Relaxed structures: amorphous SiO2/HfO2 with an oxide layer of 75% Tb and 25% W

Each slab has the added oxide between SiO2 below and HfO2 above. Learned potentials melted, quenched and relaxed it. DFT then relaxed only its middle, for up to 12 steps.

A slab (Hf24O111Si24Tb6W2), relaxed in r2SCAN:
167
Lattice="10.5 0 0 0 10.5 0 0 0 30" pbc="T T F"
O 6.931 1.698 5.32
O 6.355 4.455 5.549
O 7.755 9.486 5.544
O 8.863 3.273 5.669
O 6.727 7.056 5.819
O 9.401 7.14 5.907
Si 7.271 3.165 5.964
Si 6.895 0.259 6.121
O 5.298 10.439 6.123
O 0.881 2.665 6.157
O 4.234 6.1 6.234
Si 8.002 7.991 6.206
Si 5.842 5.8 6.365
O 1.516 6.285 6.372
O 3.029 1.208 6.742
Si 10.006 3.238 6.806
O 3.01 3.944 6.764
Si 10.464 6.344 6.913
Si 2.876 5.554 6.957
Si 2.219 2.569 7.076
Si 4.367 0.51 7.327
O 10.113 4.796 7.252
O 7.133 3.147 7.577
O 7.339 0.576 7.68
O 8.03 8.326 7.79
O 6.109 5.636 7.952
O 9.803 2.257 8.124
O 5.075 1.674 8.229
O 10.271 7.116 8.337
O 4.183 9.731 8.289
Si 6.678 1.872 8.447
O 2.779 5.827 8.557
O 1.797 2.549 8.655
Si 8.895 7.682 8.995
Si 0.348 2.51 9.39
Si 6.632 5.971 9.441
O 2.3 8.179 9.35
O 8.199 6.34 9.549
Si 3.24 9.454 9.578
Si 2.429 6.658 9.87
O 6.999 1.839 10.001
O 5.954 7.327 10.048
O 9.091 8.927 9.973
O 2.225 0.072 10.092
O 0.17 3.894 10.187
O 6.389 4.7 10.396
O 0.235 1.423 10.59
O 1.167 6.168 10.727
O 3.675 6.597 10.906
O 4.235 9.179 10.853
Si 4.842 7.669 11.154
Si 1.158 0.3 11.297
Si 1.033 4.644 11.346
O 2.578 4.046 11.494
Si 9.018 9.489 11.479
Si 7.095 1.506 11.597
O 8.317 0.421 11.72
O 0.111 9.668 11.848
Si 6.614 4.413 11.979
O 7.4 3.012 12.223
O 8.145 8.34 12.239
O 5.815 0.882 12.316
O 2.101 0.596 12.608
O 5.121 4.323 12.605
O 7.489 5.679 12.594
O 5.225 7.848 12.684
Si 3.494 4.277 12.847
O 0.374 4.682 12.783
Si 8.052 7.069 13.235
Tb 4.492 10.025 13.254
O 3.157 5.671 13.573
O 3.1 3.097 13.894
O 9.537 7.193 13.971
Tb 1.028 6.076 14.317
Hf 2.056 1.516 14.389
O 7.259 7.312 14.64
Tb 4.752 6.891 14.713
O 2.564 7.699 15.095
O 5.093 9.056 15.084
O 3.408 0.456 15.193
O 0.383 1.231 15.34
O 6.225 4.556 15.386
O 8.188 2.265 15.454
O 9.137 5.121 15.489
W 8.875 7.729 15.843
W 7.866 3.974 15.887
O 8.743 9.502 15.93
O 1.43 5.169 16.228
O 0.072 7.478 16.357
Hf 9.428 0.968 16.639
O 4.083 6.237 16.733
Hf 4.344 9.768 16.836
Hf 2.306 7.135 16.975
O 7.907 7.1 17.198
Tb 5.083 4.444 17.387
O 10.201 2.618 17.619
O 7.591 3.941 17.636
O 3.143 3.401 17.713
O 5.687 8.625 17.713
Hf 1.127 4.146 17.895
O 4.903 0.794 17.968
O 2.92 8.829 17.966
O 10.316 10.419 18.123
O 7.912 1.288 18.273
O 1.842 6.012 18.62
O 5.84 5.879 18.923
Hf 6.861 7.694 18.945
O 9.908 4.69 19.003
O 2.236 0.96 19.086
Si 0.745 0.474 19.32
Hf 8.848 2.779 19.334
O 5.585 3.06 19.297
Hf 6.157 0.935 19.542
O 8.91 7.798 19.489
Hf 3.454 2.612 19.552
O 1.744 3.685 19.881
O 6.815 9.529 19.931
O 10.29 1.501 20.201
O 0.852 9.664 20.315
Hf 9.253 5.981 20.355
Tb 2.993 9.439 20.409
O 7.95 4.192 20.492
Hf 2.414 5.623 20.477
Tb 8.963 9.87 20.459
Hf 6.033 4.795 20.564
O 4.278 1.072 20.713
O 4.016 4.338 20.697
O 7.673 1.543 20.814
O 3.693 7.192 20.837
O 7.278 6.619 20.913
O 0.581 6.55 20.975
O 2.278 0.239 22.543
O 5.78 0.239 22.542
O 9.276 0.233 22.54
O 2.272 5.488 22.541
O 5.779 5.49 22.538
O 9.281 5.483 22.539
O 2.279 2.764 22.731
O 5.778 2.765 22.729
O 9.278 2.759 22.735
O 2.278 8.014 22.732
O 5.777 8.016 22.73
O 9.279 8.01 22.732
Hf 0.528 1.645 23.023
Hf 4.028 1.649 23.024
Hf 7.527 1.646 23.025
Hf 0.527 6.894 23.025
Hf 4.026 6.9 23.021
Hf 7.527 6.897 23.019
Hf 2.277 4.232 24.123
Hf 5.778 4.233 24.12
Hf 9.278 4.231 24.123
Hf 2.278 9.481 24.124
Hf 5.779 9.482 24.123
Hf 9.278 9.479 24.123
O 0.526 0.271 24.495
O 4.028 0.273 24.494
O 7.528 0.273 24.499
O 0.529 3.08 24.549
O 4.028 3.083 24.549
O 7.525 3.083 24.549
O 0.525 5.521 24.5
O 4.026 5.524 24.491
O 7.527 5.524 24.491
O 7.527 8.331 24.546
O 0.528 8.33 24.551
O 4.029 8.332 24.551

A slab (Hf24O111Si24Tb6W2), relaxed in r2SCAN:
167
Lattice="10.5 0 0 0 10.5 0 0 0 30" pbc="T T F"
O 0.493 5.216 5.395
O 2.573 7.153 5.583
O 10.473 7.84 5.838
O 10.097 2.412 5.998
Si 1.056 6.641 6.02
O 5.292 7.533 6.102
O 3.752 9.564 6.135
O 7.954 8.522 6.248
Si 0.107 3.94 6.387
Si 3.743 7.962 6.435
O 7.368 5.939 6.462
O 5.491 1.182 6.601
Si 6.806 7.455 6.718
O 10.063 10.273 6.725
Si 9.496 8.738 6.79
O 2.925 1.389 6.874
Si 4.159 0.345 7.027
O 8.011 1.134 7.135
Si 9.605 1.288 7.106
O 1.523 3.655 7.091
O 6.892 3.44 7.255
O 9.396 4.462 7.324
Si 6.64 1.864 7.532
Si 7.82 4.749 7.488
O 1.114 6.364 7.612
Si 2.595 2.684 7.764
O 3.295 7.754 7.999
O 3.906 3.559 8.083
O 6.683 7.696 8.33
O 9.544 8.254 8.351
O 10.08 1.79 8.601
O 5.128 5.672 8.551
O 4.412 10.347 8.563
Si 2.109 6.927 8.744
O 7.615 5.301 9.006
O 6.284 1.548 9.098
O 2.072 2.208 9.2
Si 4.027 4.717 9.204
Si 6.416 6.373 9.214
O 2.671 5.607 9.49
Si 0.529 2.396 9.738
Si 5.243 0.511 9.827
Si 10.089 8.019 9.826
O 1.228 7.652 9.867
O 0.255 3.889 10.203
O 4.425 4.074 10.599
O 9.448 6.805 10.596
O 10.102 9.408 10.656
O 6.184 9.977 10.725
O 6.16 6.855 10.757
O 4.238 1.114 10.883
O 0.368 1.457 11.039
Tb 0.602 5.605 11.34
Tb 3.425 2.72 11.938
O 3.662 7.24 11.918
Si 5.315 7.176 12.069
Si 9.752 9.327 12.22
Si 6.682 9.787 12.246
O 8.165 9.192 12.295
O 2.556 4.829 12.372
Si 10.443 1.647 12.572
O 10.408 7.985 12.89
O 5.801 8.513 12.911
O 9.065 2.476 12.95
Si 3.519 5.941 12.95
O 10.253 0.095 13.087
O 5.191 5.921 13.155
O 6.678 0.52 13.28
O 1.132 2.437 13.323
O 10.44 5.492 13.517
O 4.975 2.665 13.573
Hf 7.383 2.149 14.202
O 7.959 7.167 14.153
O 2.944 6.214 14.45
W 9.672 7.031 14.384
Tb 10.341 3.573 14.765
Si 4.56 2.46 15.117
O 7.904 4.034 15.071
O 8.787 1.486 15.346
O 3.456 1.309 15.395
Tb 5.949 8.129 15.514
O 10.055 8.355 15.484
O 3.865 3.876 15.611
O 5.995 2.226 15.877
O 9.591 5.719 15.887
Si 8.124 5.128 16.236
W 3.173 5.502 16.178
O 4.385 9.517 16.227
Si 3.172 0.063 16.412
O 1.077 2.948 16.413
Tb 9.563 10.342 16.418
O 7.04 6.312 16.485
O 1.657 9.925 16.475
O 1.591 6.256 16.583
O 4.501 6.553 16.573
O 7.465 9.237 16.63
O 8.13 4.478 17.76
O 2.973 0.764 17.976
O 2.893 4.683 17.989
O 8.184 0.809 18.107
Tb 6.759 2.607 18.083
O 5.508 0.842 18.332
O 0.264 0.878 18.301
Hf 1.387 2.707 18.289
O 5.498 4.455 18.35
O 0.18 8.028 18.35
O 5.745 7.941 18.396
O 2.758 7.955 18.417
Hf 6.729 9.792 18.434
O 0.344 4.489 18.511
Hf 6.584 6.096 18.514
Hf 1.589 9.629 18.614
Hf 1.513 6.274 18.67
O 8.251 6.289 19.627
O 2.941 2.698 19.688
Hf 4.166 0.978 19.817
Hf 9.364 0.994 19.808
O 8.234 2.762 19.82
Hf 4.113 4.382 19.827
Hf 9.367 4.41 19.811
O 8.2 9.493 19.799
Hf 4.175 7.974 19.863
Hf 9.464 7.957 19.923
O 2.974 6.126 20.095
O 2.974 9.782 20.096
O 0.202 2.636 20.236
O 5.409 2.68 20.309
O 0.215 6.248 20.337
O 5.486 6.198 20.291
O 0.231 9.716 20.308
O 5.485 9.684 20.291
O 9.571 4.444 21.949
O 4.319 0.946 21.957
O 9.57 0.943 21.953
O 4.319 4.45 21.96
O 4.318 7.946 21.96
O 9.568 7.944 21.95
O 6.849 0.942 22.144
O 6.849 4.442 22.145
O 1.599 0.943 22.157
O 1.6 4.441 22.154
O 1.599 7.944 22.155
O 6.846 7.94 22.152
Hf 0.486 2.692 22.439
Hf 5.734 2.692 22.435
Hf 0.487 6.192 22.435
Hf 5.732 6.19 22.443
Hf 0.485 9.692 22.438
Hf 5.734 9.692 22.437
Hf 3.073 0.942 23.545
Hf 8.32 0.94 23.536
Hf 3.072 4.442 23.546
Hf 8.322 4.44 23.534
Hf 3.072 7.943 23.547
Hf 8.323 7.939 23.536
O 4.369 2.696 23.912
O 9.617 2.695 23.91
O 4.369 6.193 23.921
O 9.618 6.19 23.907
O 4.371 9.695 23.916
O 9.618 9.689 23.91
O 1.927 2.693 23.971
O 7.176 2.69 23.958
O 1.926 6.193 23.966
O 7.177 6.188 23.964
O 1.928 9.693 23.97
O 7.177 9.693 23.959

A slab (Hf24O111Si24Tb6W2), relaxed in r2SCAN:
167
Lattice="10.5 0 0 0 10.5 0 0 0 30" pbc="T T F"
O 1.396 0.926 5.428
O 4.021 1.155 5.469
O 2.792 8.955 5.474
O 6.609 2.054 5.623
O 0.823 3.657 5.733
Si 2.76 0.124 5.888
O 9.337 1.757 5.875
O 4.261 6.503 5.925
O 4.731 3.863 5.998
Si 0.438 2.083 6.118
Si 5.057 2.26 6.155
O 1.676 6.366 6.322
Si 2.963 7.455 6.305
O 9.622 5.495 6.534
Si 7.914 2.068 6.628
Si 0.707 5.04 6.671
Si 5.08 5.308 6.723
O 6.716 5.609 6.735
O 8.079 3.522 7.332
Si 8.201 5.135 7.304
O 2.84 0.066 7.507
O 0.707 1.94 7.7
O 7.493 1.018 7.819
O 5.08 1.998 7.768
O 3.342 8.028 7.782
O 5.368 9.921 8.082
O 1.086 4.467 8.184
O 4.499 5.243 8.252
Si 3.788 9.513 8.275
Si 6.01 0.874 8.498
O 8.447 5.785 8.761
Si 0.792 3.009 8.902
O 9.607 7.96 9.671
O 2.057 2.617 9.85
Si 4.291 5.621 9.805
O 10.02 2.628 9.869
O 3.5 9.65 9.894
O 0.168 10.42 10.046
O 5.962 1.029 10.103
Si 8.836 6.572 10.125
O 4.095 7.182 10.116
O 2.943 4.956 10.361
O 1.536 8.097 10.475
Si 0.101 8.851 10.561
Si 9.932 1.206 10.706
O 5.511 5.073 10.691
Si 3.103 8.262 10.756
O 7.506 7.091 10.893
O 8.387 0.84 10.957
Si 2.768 3.494 11.037
O 9.728 5.65 11.064
O 7.026 3.126 11.218
Si 6.989 1.513 11.336
O 4.268 2.846 11.297
O 6.107 9.277 11.574
Si 5.611 3.825 11.711
Tb 4.47 0.132 11.898
Si 6.837 7.969 12.063
O 10.154 8.96 12.097
O 0.025 1.59 12.167
O 1.888 3.652 12.337
O 3.485 8.616 12.269
Tb 10.355 4.251 12.525
O 6.236 1.212 12.725
O 5.661 6.985 12.734
O 5.543 4.021 13.271
O 7.913 8.28 13.268
Si 9.35 8.997 13.508
O 3.532 1.006 13.738
Si 10.059 1.385 13.741
O 9.104 0.086 13.887
O 2.517 6.893 13.93
W 4.308 7.277 13.944
O 9.415 2.818 14.091
O 10.43 5.399 14.354
O 0.909 1.111 14.573
Tb 5.199 2.342 14.645
O 10.287 8.338 14.617
O 4.722 8.781 14.741
Si 2.473 1.118 14.959
O 4.771 6.086 15.149
Hf 0.961 6.828 15.209
O 2.943 2.48 15.723
O 2.707 10.352 15.929
Tb 9.359 4.202 15.977
O 7.54 5.347 16.053
O 5.967 0.944 16.321
O 5.364 3.494 16.482
O 1.733 5.458 16.549
O 7.893 8.164 16.463
Tb 5.996 9.293 16.559
O 8.322 2.357 16.73
Hf 5.851 5.393 16.901
O 1.939 8.082 16.907
O 10.058 6.759 16.974
O 0.373 2.778 17.079
Si 2.336 9.622 17.315
Hf 2.294 3.524 17.386
O 5.263 7.317 17.488
Hf 9.694 1.285 17.776
Hf 6.51 2.283 17.773
W 8.922 7.889 17.881
O 9.29 9.733 17.992
O 1.163 10.418 18.093
O 3.702 4.776 18.286
Hf 1.456 6.598 18.336
O 3.696 9.633 18.253
O 6.792 4.303 18.481
O 6.645 9.191 18.698
O 0.66 4.782 18.768
O 2.498 2.364 18.948
O 8.015 1.374 18.967
O 8.086 6.775 19.03
O 0.132 7.934 19.154
Hf 4.843 8.122 19.295
O 5.563 1.366 19.352
O 3.012 7.012 19.573
O 10.439 1.537 19.687
Hf 0.224 9.888 19.985
Hf 7.056 0.034 20.141
Tb 3.561 0.776 20.081
Hf 0.333 3.47 20.184
Hf 3.848 5.177 20.232
Hf 7.186 5.213 20.211
O 5.556 6.519 20.193
O 8.97 4.179 20.659
O 5.277 9.552 20.744
O 8.845 9.615 20.719
O 2.002 9.693 20.725
O 5.497 4.113 20.768
O 2.105 4.182 20.818
O 0.207 0.282 22.379
O 3.716 0.282 22.381
O 7.206 0.283 22.382
O 0.211 5.533 22.378
O 3.715 5.531 22.38
O 7.208 5.533 22.38
O 0.211 3.002 22.568
O 3.713 3.001 22.57
O 7.215 3.003 22.572
O 0.207 8.254 22.582
O 3.71 8.253 22.579
O 7.205 8.252 22.581
Hf 1.962 4.116 22.857
Hf 5.463 4.119 22.857
Hf 8.962 4.117 22.858
Hf 1.958 9.364 22.863
Hf 5.458 9.369 22.868
Hf 8.955 9.365 22.865
Hf 0.209 1.53 23.962
Hf 3.711 1.53 23.963
Hf 7.211 1.531 23.965
Hf 0.207 6.776 23.968
Hf 3.709 6.777 23.968
Hf 7.205 6.777 23.969
O 1.959 0.23 24.335
O 5.459 0.234 24.344
O 8.956 0.231 24.338
O 1.958 5.477 24.334
O 5.46 5.479 24.338
O 8.959 5.479 24.337
O 1.96 2.672 24.381
O 5.461 2.677 24.383
O 8.963 2.675 24.387
O 1.958 7.92 24.391
O 5.456 7.924 24.397
O 8.955 7.921 24.392

A slab (Hf24O111Si24Tb6W2), relaxed in r2SCAN:
167
Lattice="10.5 0 0 0 10.5 0 0 0 29" pbc="T T F"
O 1.267 0.123 5.006
O 0.49 7.967 5.111
O 6.557 0.323 5.201
O 2.345 2.781 5.178
O 9.202 10.196 5.247
O 3.813 0.568 5.319
O 9.549 5.747 5.499
Si 2.338 1.19 5.636
O 5.148 8.707 5.607
Si 0.176 9.542 5.579
O 1.743 5.409 5.664
O 7.135 4.186 5.825
O 4.388 4.452 5.892
Si 0.481 6.482 5.897
O 7.004 6.656 5.92
Si 5.132 10.328 5.864
Si 2.765 4.144 6.034
Si 7.849 10.387 6.132
Si 8.097 5.47 6.2
Si 6.256 7.944 6.539
Si 5.749 4.013 6.715
O 7.51 8.94 6.803
O 1.971 1.234 7.22
O 0.181 9.492 7.193
O 5.652 2.505 7.269
O 7.8 0.941 7.393
O 5.297 0.058 7.489
O 0.517 6.892 7.471
O 2.685 3.723 7.604
O 8.501 5.274 7.776
O 5.387 7.601 7.869
Si 6.307 1.23 8.041
O 5.978 4.854 8.106
Si 2.272 2.344 8.349
Si 0.326 8.301 8.261
Si 7.358 5.118 8.933
O 9.431 7.877 9.002
O 1.033 2.727 9.339
O 3.571 2.016 9.392
Si 4.933 7.844 9.422
O 3.628 8.816 9.443
O 1.179 8.898 9.41
O 6.212 1.341 9.595
O 7.646 3.798 9.84
O 7.354 6.522 9.781
O 4.419 6.424 10.092
Si 8.65 7.43 10.329
Si 4.858 1.808 10.387
O 5.881 8.749 10.425
Si 2.369 8.78 10.448
O 2.293 4.734 10.623
Si 1.211 3.526 10.757
Si 3.208 6.017 11.118
O 8.505 8.831 11.133
O 2.247 7.337 11.189
O 5.506 3.064 11.251
Si 7.202 3.138 11.283
O 2.121 10.115 11.312
O 4.675 0.581 11.399
O 9.335 6.363 11.36
O 10.347 4.004 11.459
O 7.816 1.712 11.716
O 1.875 2.365 11.738
Si 5.372 9.627 11.73
Si 1.466 0.804 12.186
O 10.393 0.598 12.26
O 7.771 4.3 12.316
Si 9.301 5.001 12.255
Hf 8.538 10.368 12.312
O 4.213 8.859 12.495
O 3.766 5.531 12.561
O 6.587 9.839 12.794
O 2.25 0.732 13.586
Tb 2.998 3.241 13.79
O 9.568 5.248 13.807
O 8.952 9.258 14.047
Si 3.883 6.237 14.128
O 2.813 7.45 14.099
Hf 3.15 9.368 14.158
O 5.456 6.544 14.392
O 1.1 3.247 14.789
Tb 6.512 8.74 14.927
O 3.134 5.062 14.959
Tb 7.576 5.247 15.082
O 0.141 7.356 15.163
O 3.638 2.056 15.348
O 4.613 9.78 15.284
O 1.421 9.607 15.354
W 10.158 9.034 15.466
Tb 0.674 5.243 15.609
O 7.224 0.043 15.939
Tb 1.379 1.446 15.904
O 9.88 0.398 15.963
O 6.974 3.445 16.051
O 7.587 7.206 16.085
Tb 5.635 1.585 16.151
O 9.23 4.899 16.645
O 3.469 7.229 16.587
O 9.484 8.736 17.148
Hf 8.483 0.301 17.546
O 9.613 2.096 17.799
O 1.462 5.887 17.828
O 4.599 1.049 17.95
Hf 8.166 3.614 17.904
O 1.763 1.5 18.057
O 7.086 1.785 18.055
O 7.013 5.404 18.136
Hf 7.991 7.225 18.08
W 2.855 7.196 18.175
O 1.707 8.854 18.169
O 7.167 9.047 18.182
O 4.116 8.698 18.697
Hf 3.101 0.011 18.779
O 4.042 6.172 19.054
O 9.639 4.014 19.34
O 9.666 7.134 19.288
O 9.716 10.493 19.26
Hf 0.384 1.963 19.448
O 4.601 3.528 19.359
Hf 5.646 1.85 19.622
Hf 5.688 5.114 19.66
Hf 0.535 5.346 19.65
Hf 0.299 8.855 19.654
Hf 5.828 9.099 19.718
O 6.73 7.207 19.991
O 1.552 3.632 20.077
O 7.044 3.558 20.064
O 1.689 7.167 20.12
O 1.59 0.129 20.172
O 6.957 0.195 20.179
O 4.386 0.223 20.255
O 5.747 5.395 21.746
O 0.504 1.895 21.756
O 5.75 1.901 21.761
O 0.495 5.399 21.759
O 0.497 8.889 21.761
O 5.75 8.89 21.754
O 8.276 1.897 21.949
O 3.021 5.395 21.948
O 3.025 8.893 21.949
O 3.028 1.893 21.954
O 8.274 5.397 21.958
O 8.275 8.898 21.962
Hf 1.912 0.143 22.24
Hf 7.163 0.147 22.245
Hf 1.911 3.644 22.238
Hf 7.16 3.648 22.239
Hf 1.907 7.144 22.243
Hf 7.162 7.146 22.239
Hf 4.496 1.895 23.344
Hf 9.747 1.897 23.338
Hf 4.498 5.394 23.331
Hf 9.745 5.396 23.346
Hf 4.496 8.892 23.337
Hf 9.748 8.896 23.348
O 0.541 0.146 23.711
O 5.789 0.144 23.712
O 0.54 3.648 23.711
O 5.79 3.651 23.711
O 0.539 7.147 23.721
O 5.789 7.141 23.707
O 3.35 0.142 23.767
O 8.601 0.153 23.773
O 3.349 3.646 23.765
O 8.598 3.645 23.768
O 3.349 7.144 23.764
O 8.598 7.147 23.773

A slab (Hf24O111Si24Tb6W2), relaxed in r2SCAN:
167
Lattice="10.5 0 0 0 10.5 0 0 0 30" pbc="T T F"
O 7.506 3.908 5.356
O 5.923 6.235 5.546
O 10.264 2.8 5.634
Si 8.931 3.667 6.142
Si 6.281 4.722 6.117
O 4.933 3.802 6.189
O 3.517 6.931 6.175
O 5.306 8.948 6.188
O 1.143 0.468 6.264
O 2.437 2.69 6.27
Si 5.055 7.336 6.412
O 4.754 1.205 6.481
Si 0.943 2.064 6.549
O 9.44 5.187 6.452
O 1.452 8.335 6.67
Si 3.985 2.627 6.819
O 1.377 5.684 6.995
Si 4.836 10.209 7.146
Si 2.263 7.018 7.178
Si 1.723 9.815 7.249
O 8.547 2.899 7.525
O 6.855 5.044 7.607
O 3.308 9.922 7.574
Si 10.419 5.594 7.673
O 5.298 7.05 7.999
O 0.447 2.175 8.119
O 3.798 2.827 8.423
O 10.167 6.987 8.45
O 5.816 10.239 8.452
Si 6.586 6.3 8.591
Si 9.658 3 8.704
O 7.691 7.498 8.656
O 1.031 9.946 8.67
O 2.628 7.058 8.758
O 10.247 4.505 8.856
Si 9.042 7.438 9.541
Si 5.492 0.468 9.891
Si 3.891 2.258 9.927
O 3.847 0.606 10.021
O 9.479 8.918 10.026
O 6.315 5.717 10.051
Si 0.554 9.336 10.082
O 5.593 2.16 10.189
O 9.316 2.417 10.174
Si 2.531 7.045 10.361
O 2.304 5.511 10.679
O 1.282 8.014 10.668
O 8.729 6.412 10.777
O 2.918 3.025 10.921
O 6.443 10.298 10.979
O 0.819 10.461 11.175
O 3.753 7.57 11.319
Si 7.18 6.221 11.357
O 0.389 4.039 11.464
Si 1.997 4.245 11.61
Si 9.823 2.85 11.704
O 6.768 7.757 11.671
Si 6.503 9.23 12.196
Tb 6.359 3.092 12.391
O 8.489 2.982 12.548
O 6.782 5.177 12.456
O 0.258 1.882 12.634
Si 0.902 0.435 12.692
Si 4.012 7.965 12.881
O 5.037 9.249 12.892
O 4.766 1.734 13.041
O 2.409 4.463 13.111
O 7.71 9.7 13.162
O 2.4 0.39 13.27
O 4.935 6.855 13.732
O 10.421 9.995 13.655
O 2.743 8.099 13.819
Si 3.63 1.223 14.013
Si 8.879 9.693 14.282
O 8.572 5.301 14.474
O 6.811 2.921 14.68
O 2.84 2.349 14.907
O 9.224 8.308 15.006
O 9.96 3.015 15.149
Tb 1.643 4.314 15.091
Tb 1.112 8.444 15.173
O 4.266 0.429 15.342
W 8.335 3.782 15.266
O 8.457 0.284 15.387
O 0.621 6.221 15.375
W 4.75 6.683 15.561
O 3.547 5.443 15.898
O 6.276 6.119 16.103
O 1.446 0.045 16.23
Tb 6.34 1.12 16.165
Tb 9.349 6.651 16.456
O 4.479 8.169 16.589
Tb 10.093 1.21 16.706
Hf 2.902 1.382 16.737
O 1.381 2.811 16.946
O 8.327 4.714 16.874
O 7.994 2.33 17.008
O 4.855 2.414 17.181
O 0.461 7.957 17.316
O 6.098 10.376 18.233
O 2.983 10.205 18.443
Hf 8.366 3.584 18.619
O 10.163 4.852 18.583
Hf 4.689 8.882 18.571
O 10.251 10.282 18.569
O 2.912 2.205 18.746
O 10.01 2.338 18.691
O 2.939 4.735 18.674
O 6.44 4.397 18.778
Hf 1.283 8.856 18.822
Hf 4.614 3.464 18.865
Hf 1.234 3.411 18.978
O 3.068 7.699 19.008
O 8.311 6.846 19.369
O 5.642 7.434 19.437
O 7.916 1.948 19.859
Hf 6.517 0.572 20.142
Hf 6.621 5.919 20.122
Hf 2.835 6.075 20.149
O 0.939 7.294 20.114
Hf 2.966 0.829 20.232
Hf 9.855 0.852 20.163
O 4.919 1.988 20.201
Hf 9.904 6.04 20.175
O 1.191 1.989 20.471
O 8.325 4.618 20.643
O 1.255 4.764 20.648
O 4.656 4.974 20.598
O 4.675 9.897 20.56
O 1.326 9.969 20.647
O 8.227 10.046 20.69
O 2.982 0.649 22.299
O 9.983 0.648 22.3
O 6.483 0.653 22.299
O 2.981 5.897 22.283
O 6.479 5.901 22.282
O 9.985 5.897 22.286
O 2.982 3.367 22.483
O 6.484 3.372 22.485
O 9.986 3.367 22.481
O 2.981 8.622 22.49
O 6.483 8.626 22.493
O 9.981 8.622 22.49
Hf 1.234 4.484 22.765
Hf 4.732 4.483 22.764
Hf 8.236 4.484 22.762
Hf 1.232 9.736 22.781
Hf 4.732 9.736 22.781
Hf 8.233 9.737 22.783
Hf 2.983 1.899 23.881
Hf 6.484 1.901 23.88
Hf 9.985 1.901 23.88
Hf 2.981 7.143 23.872
Hf 6.481 7.144 23.872
Hf 9.982 7.145 23.873
O 1.235 5.848 24.241
O 4.73 5.846 24.24
O 8.23 5.849 24.236
O 1.236 0.602 24.257
O 4.733 0.602 24.256
O 8.233 0.604 24.258
O 1.232 3.046 24.299
O 4.731 3.045 24.297
O 8.236 3.046 24.295
O 1.23 8.289 24.303
O 4.73 8.288 24.301
O 8.233 8.29 24.305
